Relaxed structures from a DFT study of interstitial H in amorphous In-Ga-Zn oxide (In:Ga:Zn = 1:1:2)

They can include metastable forms and reference structures, such as a clean host or a free molecule. Learned potentials proposed many of the starting structures, and made any amorphous part.

A periodic cell (Ga18HIn18O90Zn36, charge +1), relaxed in HSE06:
163
Lattice="12.801 0 0 0 12.801 0 0 0 12.801" pbc="T T T"
O 1.915 3.638 0.089
O 10.454 6.347 0.106
In 4.114 8.616 0.09
Zn 1.421 7.307 0.253
O 3.513 0.53 0.364
O 8.697 11.579 0.448
Zn 3.455 4.761 0.537
O 10.31 8.989 0.623
O 5.487 10.237 0.62
O 8.68 1.972 0.651
O 6.046 2.456 0.667
Zn 0.47 2.549 0.82
O 2.198 9.212 0.782
O 7.468 4.919 0.986
O 11.586 3.49 1.06
O 11.063 0.329 1.243
Zn 11.698 5.339 1.223
Zn 5.105 0.954 1.383
O 0.195 11.084 1.355
Ga 7.54 3.163 1.596
O 0.38 6.487 1.581
Zn 9.558 7.459 1.638
O 7.627 7.781 1.688
Zn 11.351 10.033 1.757
O 4.816 7.848 1.944
Ga 2.576 0.586 1.951
O 0.848 1.057 1.997
In 10.342 2.103 1.968
O 4.631 4.76 2.118
Zn 6.35 9.594 2.22
In 6.228 6.192 2.27
Zn 8.906 11.693 2.332
Ga 12.349 12.589 2.542
O 2.968 11.665 2.566
O 3.708 1.82 2.709
In 1.589 10.102 2.718
O 8.97 3.363 2.825
O 10.672 6.388 2.888
O 5.688 12.675 2.925
Ga 12.419 7.112 3.118
O 12.477 8.964 3.084
O 7.841 10.322 3.199
O 10.744 11.368 3.199
Ga 4.446 3.346 3.275
O 8.456 0.453 3.516
Ga 4.216 8.329 3.637
O 11.433 1.225 3.689
O 6.265 2.743 3.742
O 5.127 9.922 3.845
Ga 4.384 11.613 3.76
O 7.567 5.559 3.911
Ga 6.73 0.898 4.036
O 2.471 8.678 4.042
O 0.521 11.645 4.019
In 9.662 4.869 4.065
O 5.068 6.9 4.382
O 11.654 3.992 4.55
O 0.382 6.474 4.624
In 11.864 10.218 4.731
In 10.064 0.103 4.793
O 3.577 3.988 4.798
Ga 8.2 9.809 4.826
Ga 12.352 2.329 4.852
O 9.973 9.211 4.931
O 1.302 1.796 5.057
Zn 7.03 3.959 5.13
Zn 6.778 6.714 5.242
O 3.499 12.161 5.269
Zn 1.619 12.6 5.393
Zn 4.28 5.587 5.618
In 1.526 7.754 5.737
O 6.243 0.428 5.774
O 8.817 3.703 5.842
O 10.154 6.186 5.807
O 7.73 8.241 5.824
Ga 2.455 2.982 5.865
In 12.276 5.279 6.08
Ga 9.615 7.861 6.086
O 11.026 11.574 6.105
O 0.181 9.233 6.173
O 9.023 0.652 6.47
O 11.596 1.771 6.456
O 6.113 5.273 6.467
O 7.945 10.733 6.5
Zn 4.403 0.348 6.599
O 3.08 6.694 6.668
O 1.215 3.986 6.875
Ga 7.503 12.581 6.909
O 3.644 2.168 6.991
Zn 9.767 2.373 6.969
Zn 9.395 4.979 7.19
Zn 9.865 10.533 7.316
O 0.33 6.655 7.449
Zn 6.878 9.281 7.418
O 1.036 12.234 7.368
Zn 11.886 12.789 7.428
Zn 0.893 10.357 7.55
O 11.201 4.36 7.693
O 10.063 8.544 7.733
Zn 12.652 2.839 7.895
Zn 3.73 7.896 8.028
Zn 1.891 5.457 8.084
Zn 6.581 5.947 8.234
Zn 11.925 7.914 8.245
O 5.145 9.311 8.302
O 2.477 9.464 8.262
O 4.389 12.69 8.471
O 8.399 5.343 8.746
O 7.314 7.902 8.716
O 7.46 12.55 8.709
O 10.492 11.582 8.809
O 12.394 1.114 8.97
O 9.518 2.231 8.961
In 3.838 2.267 8.997
O 12.674 9.508 9.112
In 3.804 10.808 9.239
Zn 1.192 0.05 9.355
Zn 9.196 0.203 9.373
O 2.524 6.782 9.399
Zn 11.642 5.162 9.457
Zn 8.374 3.575 9.605
O 2.867 4.139 9.611
O 5.2 6.298 9.596
In 9.128 7.523 9.605
O 12.754 3.696 9.783
Zn 5.98 0.207 9.861
O 11.111 6.879 9.861
In 1.695 8.556 10.042
Ga 11.316 10.432 9.991
O 2.458 1.318 10.216
O 5.502 2.105 10.179
In 5.783 8.419 10.162
In 11.218 2.168 10.376
Ga 3.59 5.671 10.558
O 1.957 11.398 10.614
O 10.078 9.213 10.665
O 3.696 9.061 10.78
O 4.872 11.62 10.86
In 1.506 3.027 10.995
O 9.915 0.581 11.177
O 7.389 3.99 11.159
Zn 6.281 5.747 11.287
O 8.117 6.788 11.314
O 7.258 9.701 11.341
O 10.392 3.868 11.426
Zn 3.277 12.704 11.45
O 11.998 11.203 11.484
O 6.929 0.053 11.733
Ga 5.851 3.029 11.724
O 4.725 4.517 11.742
O 0.398 8.401 11.693
O 12.714 1.7 11.819
Zn 11.227 7.852 11.823
O 5.65 7.468 12.039
Ga 6.256 11.149 12.047
O 2.961 6.439 12.24
Zn 9.211 10.096 12.175
Zn 11.644 0.093 12.269
H 10.924 3.72 12.256
In 8.91 5.118 12.288
In 0.957 10.45 12.298
Ga 8.557 0.451 12.454
Zn 7.363 8.137 12.634

A periodic cell (Ga18HIn18O90Zn36, charge +1), relaxed in r2SCAN:
163
Lattice="12.801 0 0 0 12.801 0 0 0 12.801" pbc="T T T"
O 1.466 3.973 0.135
In 4.121 8.602 0.091
Zn 1.421 7.442 0.297
O 3.519 0.604 0.358
O 8.771 11.607 0.428
O 8.797 2.08 0.501
Zn 3.361 4.902 0.59
Zn 12.53 5.084 0.579
O 10.213 8.871 0.64
O 5.455 10.258 0.647
O 6.08 2.501 0.662
O 2.209 9.273 0.783
Zn 0.439 2.392 0.896
O 7.577 5.073 0.892
O 11.099 0.387 1.245
O 0.139 11.051 1.349
Zn 5.131 1.006 1.387
Ga 7.612 3.282 1.369
O 0.575 6.445 1.644
O 11.791 3.532 1.739
Zn 11.335 9.944 1.7
O 7.534 7.885 1.781
Zn 9.431 7.616 1.924
Ga 2.622 0.534 1.978
O 0.881 0.962 2.039
O 4.727 7.818 1.953
In 10.202 1.995 2.115
O 4.602 4.745 2.114
Zn 6.336 9.628 2.234
In 6.178 6.207 2.292
Zn 8.912 11.684 2.309
O 2.998 11.617 2.557
Ga 12.327 12.529 2.554
O 3.693 1.844 2.686
H 11.958 3.82 2.668
In 1.565 10.075 2.729
O 8.866 3.394 2.768
O 10.533 6.474 2.931
O 5.69 12.69 2.913
Ga 12.326 7.013 3.023
O 12.444 8.895 3.031
O 7.798 10.418 3.231
O 10.729 11.331 3.159
Ga 4.421 3.351 3.322
O 8.489 0.546 3.43
O 11.423 1.148 3.736
Ga 4.189 8.322 3.658
Ga 4.402 11.606 3.779
O 6.147 2.727 3.929
O 7.501 5.562 3.917
O 5.137 9.904 3.87
Ga 6.727 0.922 4.039
In 9.583 4.892 4.037
O 0.507 11.589 4.03
O 2.448 8.68 4.072
O 5.041 6.877 4.384
O 11.63 3.936 4.476
O 0.274 6.437 4.584
In 11.821 10.145 4.705
In 10.019 0.026 4.81
O 3.477 4.019 4.786
O 9.914 9.151 4.836
Ga 8.145 9.796 4.83
Ga 12.316 2.274 4.906
O 1.274 1.761 5.068
Zn 6.964 3.952 5.195
Zn 6.732 6.705 5.282
O 3.469 12.161 5.263
Zn 1.581 12.571 5.412
Zn 4.241 5.569 5.634
O 6.201 0.327 5.741
In 1.459 7.695 5.705
O 8.785 3.692 5.802
O 10.11 6.154 5.801
O 7.689 8.231 5.835
Ga 2.403 2.982 5.875
In 12.214 5.252 6.077
Ga 9.589 7.841 6.059
O 11.008 11.521 6.108
O 0.127 9.203 6.185
O 8.946 0.638 6.437
O 11.544 1.744 6.499
O 6.066 5.269 6.503
O 7.935 10.71 6.512
Zn 4.368 0.362 6.591
O 3.057 6.69 6.657
O 1.159 3.971 6.887
Ga 7.449 12.541 6.922
O 3.626 2.184 6.979
Zn 9.697 2.362 6.97
Zn 9.327 4.955 7.187
Zn 9.841 10.51 7.334
O 0.34 6.653 7.401
Zn 6.86 9.281 7.442
O 0.994 12.25 7.383
Zn 0.863 10.366 7.522
Zn 11.832 12.773 7.479
O 11.136 4.336 7.676
O 10.048 8.553 7.692
Zn 12.589 2.846 7.936
Zn 3.701 7.933 7.955
Zn 1.82 5.443 8.127
Zn 11.936 7.918 8.191
O 2.45 9.48 8.248
Zn 6.541 5.928 8.279
O 5.114 9.31 8.292
O 4.33 12.738 8.477
O 8.376 5.427 8.73
O 7.411 12.477 8.727
O 7.294 7.937 8.76
O 10.475 11.597 8.794
O 9.407 2.168 8.904
O 12.336 1.119 9.037
In 3.745 2.236 9.005
O 12.666 9.525 9.093
In 3.784 10.823 9.234
Zn 9.162 0.218 9.329
Zn 1.125 0.054 9.4
O 2.552 6.784 9.384
O 2.821 4.149 9.639
Zn 11.374 5.097 9.559
In 9.138 7.529 9.584
Zn 8.475 3.67 9.703
O 5.244 6.26 9.696
O 12.719 3.745 9.756
O 11.145 6.94 9.775
Zn 5.966 0.223 9.873
In 1.68 8.544 10.026
Ga 11.321 10.456 9.984
O 5.381 2.056 10.234
In 5.76 8.399 10.184
O 2.36 1.356 10.298
In 11.114 2.252 10.396
Ga 3.607 5.676 10.569
O 1.979 11.432 10.594
O 10.113 9.235 10.689
O 10.121 4.065 10.805
O 3.708 9.062 10.789
O 4.862 11.636 10.861
In 1.412 3.104 11.014
O 9.901 0.576 11.143
O 7.293 4.026 11.177
Zn 6.361 5.729 11.439
O 8.312 6.861 11.43
O 7.253 9.722 11.374
O 12.04 11.287 11.435
Zn 3.288 12.742 11.451
Ga 5.776 3.056 11.703
O 0.403 8.458 11.701
O 6.889 0.081 11.794
O 4.588 4.496 11.827
Zn 11.273 7.781 11.755
O 12.581 1.84 11.924
O 5.72 7.446 12.097
Ga 6.229 11.159 12.065
Zn 11.579 0.122 12.246
Zn 9.194 10.082 12.16
In 9.207 5.179 12.294
O 2.949 6.52 12.253
In 0.977 10.507 12.284
Ga 8.553 0.476 12.42
O 11.043 6.07 12.682
Zn 7.433 8.152 12.671

A periodic cell (Ga18HIn18O90Zn36, charge +1), relaxed in HSE06:
163
Lattice="12.801 0 0 0 12.801 0 0 0 12.801" pbc="T T T"
O 1.46 3.964 0.122
In 4.131 8.616 0.091
Zn 1.438 7.448 0.298
O 3.526 0.583 0.372
O 8.803 11.611 0.439
O 8.809 2.057 0.515
Zn 3.368 4.891 0.581
Zn 12.513 5.083 0.594
O 10.215 8.87 0.643
O 5.472 10.244 0.641
O 6.102 2.496 0.657
O 2.22 9.282 0.775
Zn 0.437 2.385 0.888
O 7.608 5.058 0.893
O 11.127 0.404 1.246
O 0.146 11.046 1.344
Zn 5.126 1.025 1.401
Ga 7.636 3.272 1.359
O 0.549 6.464 1.629
Zn 11.33 9.952 1.708
O 11.798 3.527 1.751
O 7.525 7.857 1.77
Zn 9.428 7.601 1.903
O 4.731 7.807 1.938
Ga 2.626 0.535 1.984
O 0.889 0.963 2.039
In 10.22 1.997 2.109
O 4.61 4.741 2.121
Zn 6.329 9.608 2.242
In 6.18 6.194 2.286
Zn 8.885 11.68 2.327
O 2.985 11.621 2.577
Ga 12.336 12.532 2.552
O 3.684 1.865 2.673
H 11.961 3.81 2.678
In 1.561 10.079 2.719
O 8.881 3.379 2.769
O 10.526 6.469 2.933
O 5.671 12.701 2.938
Ga 12.314 7.019 3.019
O 12.435 8.9 3.038
O 7.798 10.385 3.24
O 10.725 11.339 3.158
Ga 4.421 3.353 3.336
O 8.469 0.524 3.458
Ga 4.179 8.315 3.635
O 11.417 1.154 3.739
Ga 4.391 11.604 3.788
O 7.499 5.555 3.905
O 5.113 9.9 3.858
O 6.133 2.72 3.958
In 9.579 4.886 4.031
O 2.438 8.668 4.034
O 0.504 11.593 4.019
Ga 6.714 0.919 4.062
O 5.037 6.884 4.369
O 11.634 3.938 4.476
O 0.267 6.435 4.571
In 11.826 10.16 4.699
In 10.024 0.028 4.802
O 3.482 4.015 4.804
Ga 8.156 9.796 4.845
Ga 12.314 2.277 4.907
O 9.924 9.17 4.867
O 1.27 1.771 5.082
Zn 6.963 3.958 5.203
Zn 6.731 6.709 5.258
O 3.472 12.165 5.276
Zn 1.583 12.572 5.414
Zn 4.232 5.591 5.629
In 1.445 7.7 5.669
O 6.204 0.335 5.768
O 8.787 3.696 5.8
O 10.105 6.16 5.785
O 7.696 8.227 5.833
Ga 2.401 2.986 5.889
In 12.212 5.256 6.065
Ga 9.591 7.841 6.062
O 0.17 9.234 6.146
O 11.011 11.53 6.093
O 8.954 0.627 6.427
O 11.546 1.754 6.497
O 6.06 5.289 6.495
O 7.934 10.707 6.518
Zn 4.367 0.365 6.612
O 3.041 6.728 6.634
O 1.158 3.986 6.884
Ga 7.462 12.54 6.926
O 3.606 2.185 7.011
Zn 9.693 2.353 6.961
Zn 9.338 4.962 7.175
Zn 9.86 10.509 7.323
O 0.322 6.668 7.372
Zn 6.862 9.275 7.447
O 0.987 12.242 7.39
Zn 0.87 10.355 7.531
Zn 11.839 12.784 7.476
O 11.144 4.355 7.666
O 10.047 8.546 7.693
Zn 12.581 2.86 7.935
Zn 3.68 7.954 7.95
Zn 1.803 5.474 8.109
Zn 11.926 7.9 8.219
Zn 6.544 5.923 8.277
O 5.116 9.308 8.304
O 2.458 9.502 8.284
O 4.322 12.724 8.495
O 8.375 5.42 8.718
O 7.42 12.494 8.725
O 7.296 7.939 8.773
O 10.489 11.586 8.793
O 9.42 2.169 8.899
O 12.339 1.13 9.038
In 3.744 2.257 9.026
O 12.67 9.508 9.097
Zn 9.177 0.217 9.325
In 3.795 10.823 9.254
Zn 1.136 0.065 9.395
O 2.543 6.792 9.379
Zn 11.349 5.085 9.561
In 9.132 7.54 9.593
Zn 8.479 3.669 9.696
O 2.815 4.152 9.656
O 5.234 6.258 9.686
O 12.711 3.747 9.762
O 11.12 6.928 9.782
Zn 5.968 0.221 9.873
In 1.696 8.55 10.038
Ga 11.329 10.447 9.984
O 5.373 2.055 10.242
In 5.753 8.389 10.178
O 2.36 1.373 10.301
In 11.117 2.249 10.392
Ga 3.598 5.679 10.567
O 1.981 11.438 10.621
O 10.116 9.233 10.684
O 10.116 4.047 10.813
O 3.714 9.059 10.796
O 4.869 11.634 10.868
In 1.397 3.109 11.009
O 9.905 0.583 11.142
O 7.292 4.021 11.17
Zn 6.348 5.724 11.413
O 8.3 6.85 11.417
O 7.259 9.711 11.38
O 12.04 11.276 11.436
Zn 3.292 12.753 11.453
Ga 5.783 3.058 11.705
O 0.417 8.463 11.695
O 6.913 0.056 11.789
O 4.599 4.496 11.822
Zn 11.276 7.777 11.758
O 12.578 1.841 11.913
O 5.702 7.446 12.074
Ga 6.236 11.147 12.057
Zn 11.58 0.12 12.24
O 2.945 6.507 12.244
Zn 9.198 10.078 12.164
In 9.199 5.181 12.273
In 0.973 10.505 12.284
Ga 8.565 0.464 12.422
O 11.023 6.06 12.676
Zn 7.411 8.132 12.662

A periodic cell (Ga18HIn18O90Zn36, charge +1), relaxed in r2SCAN:
163
Lattice="12.801 0 0 0 12.801 0 0 0 12.801" pbc="T T T"
O 1.924 3.609 0.092
O 10.512 6.345 0.116
In 4.121 8.564 0.125
O 3.501 0.571 0.254
Zn 1.401 7.303 0.284
O 8.658 11.593 0.434
O 8.746 2.074 0.564
Zn 3.464 4.717 0.568
O 10.277 8.983 0.61
O 6.062 2.479 0.676
O 5.448 10.249 0.658
O 2.199 9.154 0.838
Zn 0.481 2.569 0.889
O 7.499 4.966 0.959
Zn 11.714 5.279 1.184
O 11.007 0.302 1.278
Zn 5.105 0.95 1.304
O 11.677 3.456 1.377
O 0.153 11.05 1.387
Ga 7.57 3.206 1.541
O 0.39 6.434 1.594
Zn 9.571 7.439 1.646
O 7.647 7.805 1.735
Zn 11.329 9.977 1.772
Ga 2.581 0.568 1.865
O 0.844 0.999 1.962
In 10.315 2.082 2.044
O 4.847 7.852 2.002
O 4.622 4.742 2.16
Zn 6.369 9.561 2.216
In 6.237 6.188 2.282
Zn 8.923 11.68 2.304
O 2.979 11.644 2.479
Ga 12.334 12.562 2.54
O 3.697 1.822 2.628
In 1.593 10.068 2.731
O 8.899 3.34 2.861
O 10.658 6.384 2.903
O 5.713 12.69 2.852
Ga 12.418 7.067 3.125
O 12.471 8.927 3.088
O 7.821 10.366 3.204
O 10.727 11.334 3.213
Ga 4.44 3.306 3.306
O 8.47 0.477 3.465
Ga 4.232 8.338 3.693
Ga 4.405 11.618 3.666
O 11.439 1.185 3.756
O 6.222 2.721 3.813
O 7.54 5.548 3.935
O 5.148 9.939 3.862
Ga 6.738 0.9 4.001
O 0.517 11.617 3.987
In 9.649 4.868 4.064
O 2.487 8.695 4.099
O 5.043 6.895 4.456
O 11.604 3.982 4.626
O 0.4 6.472 4.643
In 11.863 10.185 4.742
In 10.037 0.026 4.785
Ga 8.179 9.799 4.817
Ga 12.31 2.328 4.918
O 3.636 3.891 4.907
O 9.957 9.204 4.919
O 1.282 1.83 5.027
O 3.513 12.271 5.138
Zn 7.014 3.936 5.151
Zn 1.629 12.646 5.203
Zn 6.764 6.69 5.287
Zn 4.265 5.561 5.66
O 6.253 0.418 5.762
O 8.806 3.684 5.848
O 10.137 6.188 5.8
In 1.535 7.767 5.79
O 7.711 8.237 5.827
Ga 2.397 2.983 5.92
In 12.247 5.326 6.113
Ga 9.603 7.862 6.094
O 11.055 11.564 6.133
O 0.199 9.277 6.202
Zn 4.46 0.292 6.538
O 9.026 0.639 6.46
O 6.098 5.234 6.508
O 7.948 10.729 6.509
O 11.645 1.799 6.594
O 3.073 6.641 6.726
O 1.2 4.026 6.917
Ga 7.511 12.566 6.913
Zn 9.749 2.367 6.98
O 3.361 1.988 7.187
Zn 9.368 4.976 7.182
O 1.052 12.305 7.173
Zn 9.876 10.527 7.334
O 0.348 6.722 7.444
Zn 6.867 9.275 7.415
Zn 11.893 12.777 7.474
Zn 0.914 10.425 7.565
O 11.177 4.436 7.743
O 10.076 8.562 7.729
Zn 12.588 2.956 7.956
Zn 1.834 5.529 8.141
Zn 3.74 7.847 8.072
O 2.458 9.436 8.232
Zn 2.276 0.371 8.325
Zn 6.579 5.965 8.253
Zn 11.95 7.953 8.273
O 5.149 9.246 8.295
O 4.144 12.489 8.344
O 8.402 5.436 8.72
O 7.332 7.924 8.722
O 7.403 12.565 8.717
O 10.478 11.637 8.799
O 9.503 2.186 8.932
O 12.307 1.077 9.096
In 3.909 2.627 9.085
O 12.662 9.597 9.096
In 3.844 10.655 9.322
Zn 9.178 0.249 9.356
O 2.496 6.848 9.463
Zn 11.445 5.13 9.618
O 5.2 6.29 9.629
In 9.161 7.529 9.594
H 0.145 0.702 9.72
Zn 8.546 3.697 9.651
O 2.795 4.27 9.652
O 12.735 3.69 9.801
Zn 5.994 0.223 9.928
O 11.175 6.963 9.877
O 2.479 1.34 10.045
Ga 11.31 10.501 10.005
In 1.666 8.659 10.07
O 5.528 2.104 10.162
In 5.853 8.382 10.207
In 11.094 2.303 10.534
Ga 3.577 5.77 10.626
O 10.068 9.271 10.653
O 2.054 11.142 10.724
O 10.161 4.142 10.847
O 3.807 8.971 10.792
O 4.896 11.664 10.833
In 1.464 2.977 11.008
O 7.356 4.021 11.145
O 9.889 0.598 11.19
Zn 6.303 5.726 11.344
O 8.163 6.831 11.331
O 7.243 9.725 11.38
Zn 3.155 12.65 11.375
O 11.983 11.229 11.52
Ga 5.875 3.038 11.729
O 4.679 4.479 11.737
O 0.383 8.401 11.729
O 6.866 0.115 11.819
Zn 11.229 7.867 11.807
O 12.662 1.722 11.861
O 5.706 7.415 12.123
Ga 6.228 11.167 12.093
Zn 9.199 10.118 12.159
Zn 11.611 0.098 12.304
In 8.987 5.11 12.252
O 2.993 6.46 12.327
In 0.941 10.439 12.359
Ga 8.537 0.485 12.47
Zn 7.428 8.136 12.666

A periodic cell (Ga18HIn18O90Zn36, charge +1), relaxed in HSE06:
163
Lattice="12.801 0 0 0 12.801 0 0 0 12.801" pbc="T T T"
O 1.931 3.602 0.074
O 10.509 6.333 0.104
In 4.128 8.564 0.125
O 3.514 0.554 0.272
Zn 1.412 7.307 0.288
O 8.789 2.059 0.546
O 8.707 11.595 0.451
Zn 3.47 4.712 0.565
O 10.282 8.973 0.61
O 5.463 10.229 0.645
O 6.105 2.467 0.661
O 2.212 9.155 0.837
Zn 0.497 2.567 0.888
O 7.531 4.963 0.941
Zn 11.713 5.284 1.185
O 11.04 0.318 1.274
Zn 5.101 0.983 1.331
O 11.704 3.462 1.397
O 0.158 11.039 1.384
Ga 7.623 3.202 1.484
O 0.379 6.45 1.591
Zn 9.57 7.425 1.635
O 7.642 7.778 1.724
Zn 11.32 9.986 1.777
Ga 2.589 0.565 1.872
O 0.855 0.994 1.962
In 10.347 2.091 2.029
O 4.855 7.832 1.992
O 4.642 4.727 2.165
Zn 6.352 9.54 2.225
In 6.247 6.167 2.27
Zn 8.879 11.671 2.331
O 2.963 11.642 2.494
Ga 12.342 12.563 2.535
O 3.687 1.847 2.619
In 1.585 10.065 2.725
O 8.906 3.32 2.843
O 10.65 6.368 2.899
O 5.687 12.702 2.881
Ga 12.402 7.07 3.118
O 12.457 8.928 3.094
O 7.809 10.328 3.219
O 10.715 11.338 3.209
Ga 4.436 3.309 3.335
O 8.436 0.449 3.503
Ga 4.218 8.325 3.672
Ga 4.388 11.614 3.676
O 11.429 1.191 3.756
O 5.115 9.931 3.848
O 6.176 2.703 3.906
O 7.536 5.535 3.925
Ga 6.713 0.895 4.038
O 0.509 11.619 3.975
In 9.638 4.851 4.059
O 2.473 8.675 4.063
O 5.031 6.902 4.455
O 11.591 3.983 4.634
O 0.381 6.467 4.632
In 11.861 10.198 4.734
In 10.035 0.031 4.774
Ga 8.186 9.794 4.835
Ga 12.301 2.332 4.918
O 3.606 3.908 4.915
O 9.962 9.215 4.946
O 1.269 1.838 5.041
O 3.501 12.269 5.145
Zn 7.002 3.941 5.18
Zn 1.616 12.645 5.209
Zn 6.757 6.693 5.262
Zn 4.253 5.578 5.663
O 6.246 0.393 5.793
O 8.804 3.687 5.848
O 10.129 6.191 5.783
In 1.516 7.762 5.753
O 7.716 8.228 5.828
Ga 2.386 2.988 5.932
In 12.238 5.328 6.104
Ga 9.604 7.859 6.097
O 11.053 11.573 6.112
O 0.237 9.302 6.161
Zn 4.449 0.284 6.549
O 9.026 0.628 6.45
O 6.088 5.257 6.508
O 7.95 10.72 6.518
O 11.635 1.807 6.588
O 3.052 6.675 6.712
O 1.191 4.036 6.918
Ga 7.521 12.555 6.921
Zn 9.737 2.356 6.973
O 3.355 2.001 7.202
Zn 9.375 4.983 7.171
O 1.039 12.299 7.181
Zn 9.896 10.524 7.321
O 0.33 6.733 7.418
Zn 6.869 9.268 7.421
Zn 11.895 12.788 7.464
Zn 0.925 10.41 7.561
O 11.179 4.454 7.737
O 10.077 8.554 7.729
Zn 12.575 2.973 7.956
Zn 1.821 5.556 8.127
Zn 3.717 7.872 8.066
Zn 2.267 0.367 8.332
Zn 6.583 5.966 8.256
Zn 11.945 7.939 8.299
O 5.152 9.246 8.308
O 2.47 9.462 8.266
O 4.113 12.477 8.349
O 8.403 5.434 8.709
O 7.333 7.928 8.736
O 7.421 12.571 8.721
O 10.506 11.631 8.789
O 9.508 2.19 8.93
O 12.305 1.105 9.088
In 3.889 2.619 9.1
O 12.673 9.583 9.098
Zn 9.204 0.245 9.345
In 3.861 10.659 9.339
O 2.489 6.858 9.465
Zn 8.546 3.7 9.644
Zn 11.422 5.125 9.619
O 5.196 6.288 9.63
In 9.157 7.553 9.598
H 0.148 0.752 9.712
O 2.8 4.271 9.657
O 12.728 3.702 9.809
O 11.152 6.96 9.885
Zn 6.034 0.235 9.952
Ga 11.331 10.5 10.002
O 2.461 1.351 10.054
In 1.688 8.673 10.084
O 5.506 2.104 10.171
In 5.849 8.372 10.205
In 11.092 2.307 10.531
Ga 3.571 5.773 10.621
O 10.078 9.282 10.646
O 3.821 8.973 10.798
O 2.075 11.127 10.762
O 4.912 11.674 10.83
O 10.153 4.13 10.851
In 1.45 2.991 11.002
O 7.353 4.021 11.136
O 9.908 0.597 11.181
Zn 6.293 5.723 11.33
O 8.159 6.835 11.316
O 7.249 9.713 11.382
Zn 3.167 12.656 11.383
O 12.005 11.229 11.512
Ga 5.876 3.046 11.725
O 4.683 4.477 11.738
O 0.4 8.406 11.723
O 6.907 0.08 11.816
O 12.656 1.739 11.847
Zn 11.235 7.872 11.809
O 5.695 7.413 12.107
Ga 6.232 11.151 12.082
In 8.985 5.133 12.219
Zn 9.209 10.114 12.163
Zn 11.628 0.101 12.294
O 2.994 6.454 12.321
In 0.944 10.431 12.366
Ga 8.57 0.466 12.468
Zn 7.409 8.123 12.661
